Relaxed structures: P63mc BeO(11-20) on Pnma SrCaSi(001)

4 cells of BeO(11-20) on 2 of SrCaSi(001), with [1-100] along [1-10]; the film is strained by +2.2% and −4.7% in the plane and +0.6% along its normal. The learned potential PET-MAD placed the film on the substrate, for up to three pairs of terminations. DFT then relaxed up to 6 Å on each side of the interface, with the rest of the substrate held and the rest of the film rigid, and the same atoms of each slab alone.

The interface (96 Be, 20 Ca, 96 O, 20 Si and 20 Sr atoms), relaxed in r2SCAN+rVV10:
252
Lattice="4.911 8.0662 0 -4.911 8.0662 0 0 0 51.84" pbc="T T F"
Sr -1.227 3.732 6.809
Sr -1.227 11.798 6.809
Ca -3.69 7.08 7.637
Ca 1.221 7.08 7.637
Si -3.684 10.04 7.623
Si 1.227 10.04 7.623
Ca -1.228 9.198 9.086
Ca 3.683 9.198 9.086
Si -1.233 6.144 9.241
Si 3.678 6.144 9.241
Sr 1.227 3.935 10.02
Sr 1.227 12.001 10.02
Sr -3.681 7.945 11.302
Sr 1.23 7.945 11.302
Si -1.228 2.153 11.975
Si -1.228 10.219 11.975
Ca -1.228 5.225 12.266
Ca -1.228 13.291 12.266
Ca 1.228 2.841 13.615
Ca 1.228 10.907 13.615
Si 1.228 5.913 13.906
Si 1.228 13.979 13.906
Sr -1.228 8.239 14.574
Sr 3.683 8.239 14.574
Sr -1.228 4.206 15.86
Sr -1.228 12.272 15.86
Si -3.683 9.946 16.527
Si 1.228 9.946 16.527
Ca -3.683 6.874 16.819
Ca 1.228 6.874 16.819
Ca -1.228 9.258 18.167
Ca 3.683 9.258 18.167
Si -1.228 6.186 18.459
Si 3.683 6.186 18.459
Sr 1.228 3.86 19.126
Sr 1.228 11.926 19.126
Sr -3.683 7.893 20.413
Sr 1.228 7.893 20.413
Si -1.228 2.153 21.08
Si -1.228 10.219 21.08
Ca -1.228 5.225 21.371
Ca -1.228 13.291 21.371
Ca 1.228 2.841 22.72
Ca 1.228 10.907 22.72
Si 1.228 5.913 23.012
Si 1.228 13.979 23.012
Sr -1.211 8.193 23.719
Sr 3.688 8.215 23.695
Sr -1.223 4.148 24.931
Sr -1.173 12.176 24.913
Si -3.673 9.958 25.733
Si 1.27 9.987 25.742
Ca -3.621 6.917 25.86
Ca 1.223 7.025 25.91
Si -1.206 6.148 27.282
Si -1.153 14.12 27.324
Ca -1.309 9.049 27.499
Ca 3.808 9.039 27.456
Sr 1.306 4.276 27.918
Sr 1.231 12.239 28.053
Be -0.547 14.467 29.495
O 4.314 7.815 30.221
O 0.47 13.474 30.236
O -2.065 9.407 30.323
O 0.548 9.707 30.326
O -0.848 3.291 30.393
O 1.718 3.673 30.357
O 1.639 7.342 30.434
O -1.857 5.638 30.493
Be -3.204 6.295 30.534
Be 0.384 8.155 30.502
Be 2.893 8.171 30.612
Be -3.327 10.216 30.577
Be -0.821 10.285 30.595
Be -2.036 4.168 30.697
Be 0.34 4.234 30.693
Be -4.709 8.107 31.613
Be 1.426 10.141 31.65
Be 0.345 12.572 31.603
O 0.61 1.633 31.707
Be -0.835 2.341 31.694
Be -1.007 6.135 31.724
Be 1.674 6.395 31.71
O -3.285 7.367 31.685
O -0.62 7.708 31.691
Be -2.046 8.44 31.657
O 2.835 9.345 31.701
O -0.852 11.403 31.671
O 1.789 11.722 31.693
Be -2.25 12.217 31.672
O 0.374 5.333 31.774
O 3.015 5.636 31.805
O 4.281 7.698 33.031
O -2.059 9.367 33.046
O 0.592 9.72 33.048
O 0.398 13.411 33.037
Be -1.042 14.164 33.029
O -0.857 3.307 33.065
O 1.809 3.632 33.077
Be -2.273 4.096 33.102
Be 0.405 4.412 33.125
O -1.866 5.681 33.098
Be -3.286 6.446 33.077
O 1.611 7.364 33.096
Be 0.21 8.13 33.08
Be 2.854 8.443 33.092
Be -3.478 10.129 33.095
Be -0.823 10.489 33.075
O 0.588 1.636 34.421
Be -0.83 2.403 34.423
O 0.388 5.342 34.437
O 3.057 5.676 34.438
Be -1.028 6.113 34.43
Be 1.645 6.442 34.424
O -3.299 7.362 34.416
O -0.638 7.697 34.419
Be -4.721 8.118 34.402
Be -2.052 8.46 34.413
O 2.841 9.375 34.421
Be 1.421 10.142 34.413
O -0.839 11.393 34.412
O 1.811 11.725 34.423
Be -2.257 12.166 34.413
Be 0.395 12.505 34.402
O -0.842 3.326 35.771
O 1.818 3.66 35.77
Be -2.254 4.091 35.771
Be 0.405 4.426 35.77
O -1.865 5.677 35.77
Be -3.278 6.442 35.77
O 1.613 7.359 35.771
O 4.273 7.694 35.77
Be 0.201 8.124 35.771
Be 2.861 8.459 35.77
O -2.07 9.375 35.771
O 0.59 9.71 35.77
Be -3.482 10.141 35.771
Be -0.822 10.476 35.77
O 0.386 13.409 35.771
Be -1.026 14.174 35.771
O 0.59 1.644 37.123
Be -0.822 2.409 37.123
O 0.386 5.342 37.123
O 3.046 5.677 37.123
Be -1.026 6.108 37.123
Be 1.633 6.442 37.123
O -3.298 7.359 37.123
O -0.638 7.694 37.123
Be -4.71 8.124 37.123
Be -2.05 8.459 37.123
O 2.841 9.375 37.123
Be 1.429 10.141 37.123
O -0.842 11.392 37.123
O 1.818 11.727 37.123
Be -2.254 12.158 37.123
Be 0.405 12.492 37.123
O -0.842 3.326 38.475
O 1.818 3.66 38.474
Be -2.254 4.091 38.475
Be 0.405 4.426 38.475
O -1.865 5.677 38.474
Be -3.278 6.442 38.475
O 1.613 7.359 38.475
O 4.273 7.694 38.474
Be 0.201 8.124 38.475
Be 2.861 8.459 38.475
O -2.07 9.375 38.475
O 0.59 9.71 38.474
Be -3.482 10.141 38.475
Be -0.822 10.476 38.475
O 0.386 13.409 38.475
Be -1.026 14.174 38.475
O 0.59 1.644 39.827
Be -0.822 2.409 39.827
O 0.386 5.342 39.827
O 3.046 5.677 39.827
Be -1.026 6.108 39.827
Be 1.633 6.442 39.827
O -3.298 7.359 39.827
O -0.638 7.694 39.827
Be -4.71 8.124 39.827
Be -2.05 8.459 39.827
O 2.841 9.375 39.827
Be 1.429 10.141 39.827
O -0.842 11.392 39.827
O 1.818 11.727 39.827
Be -2.254 12.158 39.827
Be 0.405 12.492 39.827
O -0.842 3.326 41.179
O 1.818 3.66 41.179
Be -2.254 4.091 41.179
Be 0.405 4.426 41.179
O -1.865 5.677 41.179
Be -3.278 6.442 41.179
O 1.613 7.359 41.179
O 4.273 7.694 41.179
Be 0.201 8.124 41.179
Be 2.861 8.459 41.179
O -2.07 9.375 41.179
O 0.59 9.71 41.179
Be -3.482 10.141 41.179
Be -0.822 10.476 41.179
O 0.386 13.409 41.179
Be -1.026 14.174 41.179
O 0.592 1.647 42.524
Be -0.827 2.405 42.508
O 0.388 5.335 42.524
O 3.047 5.68 42.524
Be -1.021 6.11 42.507
Be 1.629 6.438 42.508
O -3.295 7.352 42.524
O -0.636 7.697 42.524
Be -4.704 8.126 42.507
Be -2.054 8.455 42.508
O 2.844 9.368 42.524
Be 1.435 10.143 42.507
O -0.839 11.385 42.524
O 1.82 11.73 42.524
Be -2.248 12.159 42.507
Be 0.401 12.488 42.508
O -0.849 3.326 43.879
O 1.828 3.664 43.885
Be -2.254 4.109 43.92
Be 0.399 4.407 43.913
O -1.855 5.681 43.885
Be -3.284 6.423 43.913
O 1.607 7.359 43.879
O 4.284 7.697 43.885
Be 0.201 8.142 43.92
Be 2.855 8.44 43.913
O -2.077 9.376 43.879
O 0.6 9.714 43.885
Be -3.482 10.158 43.92
Be -0.828 10.456 43.913
O 0.379 13.409 43.879
Be -1.027 14.191 43.92
Be -0.834 2.221 45.013
Be -0.848 6.199 45.015
Be 1.622 6.254 45.013
Be -4.532 8.215 45.015
Be -2.061 8.27 45.013
Be 1.607 10.232 45.015
Be -2.076 12.248 45.015
Be 0.394 12.303 45.013
O 0.554 1.656 45.203
O 0.387 5.352 45.201
O 3.01 5.689 45.203
O -3.296 7.368 45.201
O -0.673 7.706 45.203
O 2.842 9.385 45.201
O -0.841 11.401 45.201
O 1.782 11.739 45.203

The strained slab of P63mc BeO(11-20) alone (96 Be and 96 O atoms), relaxed in r2SCAN+rVV10:
192
Lattice="4.911 8.0662 0 -4.911 8.0662 0 0 0 28" pbc="T T F"
O -0.529 4.01 6.589
O 2.091 4.34 6.585
O -1.592 6.356 6.586
O 1.927 8.043 6.589
O 4.547 8.373 6.585
O -1.757 10.06 6.589
O 0.863 10.389 6.586
O 0.699 14.093 6.589
Be -1.768 4.85 6.765
Be 0.706 4.912 6.766
Be -2.977 6.928 6.766
Be 0.688 8.883 6.765
Be 3.162 8.945 6.766
Be -2.995 10.9 6.765
Be -0.521 10.962 6.766
Be -0.54 14.933 6.765
O 0.912 2.317 7.902
Be -0.519 3.064 7.869
O 0.69 6.012 7.908
O 3.367 6.35 7.902
Be -0.717 6.796 7.862
Be 1.937 7.097 7.869
O -2.993 8.029 7.908
O -0.316 8.366 7.902
Be -4.4 8.812 7.862
Be -1.746 9.114 7.869
O 3.146 10.045 7.908
Be 1.738 10.829 7.862
O -0.537 12.062 7.908
O 2.139 12.399 7.902
Be -1.945 12.845 7.862
Be 0.709 13.146 7.869
O -0.529 3.987 9.269
O 2.132 4.334 9.268
Be -1.941 4.763 9.284
Be 0.711 5.095 9.284
O -1.551 6.351 9.268
Be -2.972 7.112 9.284
O 1.927 8.021 9.269
O 4.587 8.367 9.268
Be 0.515 8.796 9.284
Be 3.166 9.128 9.284
O -1.757 10.037 9.269
O 0.904 10.383 9.268
Be -3.169 10.813 9.284
Be -0.517 11.145 9.284
O 0.699 14.07 9.269
Be -0.713 14.846 9.284
O 0.904 2.312 10.62
Be -0.514 3.079 10.617
O 0.698 6.012 10.621
O 3.359 6.345 10.62
Be -0.719 6.778 10.615
Be 1.942 7.112 10.617
O -2.985 8.028 10.622
O -0.324 8.361 10.62
Be -4.402 8.795 10.615
Be -1.742 9.129 10.617
O 3.154 10.045 10.621
Be 1.736 10.812 10.615
O -0.529 12.061 10.621
O 2.131 12.394 10.62
Be -1.947 12.828 10.615
Be 0.714 13.162 10.617
O -0.53 3.994 11.969
O 2.13 4.329 11.969
Be -1.943 4.76 11.969
Be 0.717 5.094 11.969
O -1.554 6.346 11.969
Be -2.966 7.111 11.969
O 1.925 8.027 11.969
O 4.585 8.362 11.969
Be 0.513 8.793 11.969
Be 3.173 9.127 11.969
O -1.758 10.044 11.969
O 0.902 10.379 11.969
Be -3.17 10.81 11.969
Be -0.511 11.144 11.969
O 0.697 14.077 11.969
Be -0.715 14.843 11.969
O 0.902 2.312 13.321
Be -0.511 3.078 13.321
O 0.697 6.011 13.321
O 3.357 6.346 13.321
Be -0.715 6.776 13.321
Be 1.945 7.111 13.321
O -2.986 8.027 13.321
O -0.326 8.362 13.321
Be -4.398 8.793 13.321
Be -1.738 9.127 13.321
O 3.153 10.044 13.321
Be 1.741 10.81 13.321
O -0.531 12.06 13.321
O 2.13 12.395 13.321
Be -1.943 12.826 13.321
Be 0.717 13.161 13.321
O -0.53 3.994 14.673
O 2.13 4.329 14.673
Be -1.943 4.76 14.673
Be 0.717 5.094 14.673
O -1.554 6.346 14.673
Be -2.966 7.111 14.673
O 1.925 8.027 14.673
O 4.585 8.362 14.673
Be 0.513 8.793 14.673
Be 3.173 9.127 14.673
O -1.758 10.044 14.673
O 0.902 10.379 14.673
Be -3.17 10.81 14.673
Be -0.511 11.144 14.673
O 0.697 14.077 14.673
Be -0.715 14.843 14.673
O 0.902 2.312 16.025
Be -0.511 3.078 16.025
O 0.697 6.011 16.025
O 3.357 6.346 16.025
Be -0.715 6.776 16.025
Be 1.945 7.111 16.025
O -2.986 8.027 16.025
O -0.326 8.362 16.025
Be -4.398 8.793 16.025
Be -1.738 9.127 16.025
O 3.153 10.044 16.025
Be 1.741 10.81 16.025
O -0.531 12.06 16.025
O 2.13 12.395 16.025
Be -1.943 12.826 16.025
Be 0.717 13.161 16.025
O -0.53 3.994 17.377
O 2.13 4.329 17.377
Be -1.943 4.76 17.377
Be 0.717 5.094 17.377
O -1.554 6.346 17.377
Be -2.966 7.111 17.377
O 1.925 8.027 17.377
O 4.585 8.362 17.377
Be 0.513 8.793 17.377
Be 3.173 9.127 17.377
O -1.758 10.044 17.377
O 0.902 10.379 17.377
Be -3.17 10.81 17.377
Be -0.511 11.144 17.377
O 0.697 14.077 17.377
Be -0.715 14.843 17.377
O 0.904 2.316 18.722
Be -0.515 3.074 18.706
O 0.7 6.004 18.722
O 3.359 6.349 18.722
Be -0.709 6.778 18.705
Be 1.94 7.107 18.706
O -2.983 8.02 18.722
O -0.324 8.366 18.722
Be -4.392 8.795 18.705
Be -1.743 9.123 18.706
O 3.156 10.037 18.722
Be 1.747 10.811 18.705
O -0.528 12.053 18.722
O 2.131 12.399 18.722
Be -1.937 12.828 18.705
Be 0.713 13.156 18.706
O -0.537 3.995 20.077
O 2.14 4.332 20.083
Be -1.943 4.777 20.118
Be 0.711 5.075 20.111
O -1.544 6.349 20.083
Be -2.972 7.092 20.111
O 1.918 8.028 20.077
O 4.595 8.366 20.083
Be 0.513 8.81 20.118
Be 3.167 9.108 20.111
O -1.765 10.044 20.077
O 0.912 10.382 20.083
Be -3.17 10.827 20.118
Be -0.517 11.125 20.111
O 0.69 14.077 20.077
Be -0.715 14.86 20.118
Be -0.522 2.889 21.211
Be -0.537 6.867 21.213
Be 1.933 6.922 21.211
Be -4.22 8.884 21.213
Be -1.75 8.939 21.211
Be 1.919 10.9 21.213
Be -1.765 12.917 21.213
Be 0.706 12.972 21.211
O 0.866 2.325 21.401
O 0.699 6.02 21.399
O 3.322 6.358 21.401
O -2.985 8.037 21.399
O -0.362 8.374 21.401
O 3.154 10.053 21.399
O -0.529 12.07 21.399
O 2.094 12.407 21.401
